Relaxed crystal structures

LiMgTeBr (Pca21), relaxed in r2SCAN+rVV10:
{"group": "Pca2_1", "cell": {"a": 7.508, "b": 8.705, "c": 7.134}, "sites": [["Li", "4a", 0.104, 0.6082, 0.015], ["Mg", "4a", 0.0817, 0.1242, -0.0193], ["Te", "4a", 0.0695, 0.1475, 0.3661], ["Br", "4a", 0.0772, 0.6184, 0.377]]}

Be2TeS (Pna21), relaxed in r2SCAN+rVV10:
{"group": "Pna2_1", "cell": {"a": 6.4, "b": 7.394, "c": 6.106}, "sites": [["Te", "4a", 0.0886, 0.6232, 0], ["S", "4a", 0.0739, 0.1264, -0.0011], ["Be", "4a", 0.0632, 0.1028, 0.3485], ["Be", "4a", 0.1078, 0.647, 0.3973]]}

Be2TeSe (Pca21), relaxed in r2SCAN+rVV10:
{"group": "Pca2_1", "cell": {"a": 6.588, "b": 7.619, "c": 12.504}, "sites": [["Se", "4a", 0.9122, 0.1248, 0], ["Te", "4a", 0.9179, 0.625, -0.0001], ["Se", "4a", 0.2507, 0.6244, 0.2504], ["Te", "4a", 0.25, 0.126, 0.2508], ["Be", "4a", 0.9052, 0.1387, 0.181], ["Be", "4a", 0.9282, 0.6109, 0.1944], ["Be", "4a", 0.241, 0.6387, 0.4296], ["Be", "4a", 0.2618, 0.1117, 0.4446]]}
